Relaxed crystal structures

Ti3MoRh2 (P4/mmm), relaxed in r2SCAN:
{"group": "P4/mmm", "cell": {"a": 3.118, "c": 9.281}, "sites": [["Mo", "1a", 0, 0, 0], ["Rh", "2g", 0, 0, 0.3405], ["Ti", "2h", 0.5, 0.5, 0.1626], ["Ti", "1d", 0.5, 0.5, 0.5]]}

Ti3MoRh (I4mm), relaxed in r2SCAN:
{"group": "I4mm", "cell": {"a": 3.127, "c": 15.832}, "sites": [["Ti", "2a", 0, 0, 0], ["Ti", "2a", 0, 0, 0.1907], ["Ti", "2a", 0, 0, 0.8033], ["Mo", "2a", 0, 0, 0.5964], ["Rh", "2a", 0, 0, 0.3961]]}
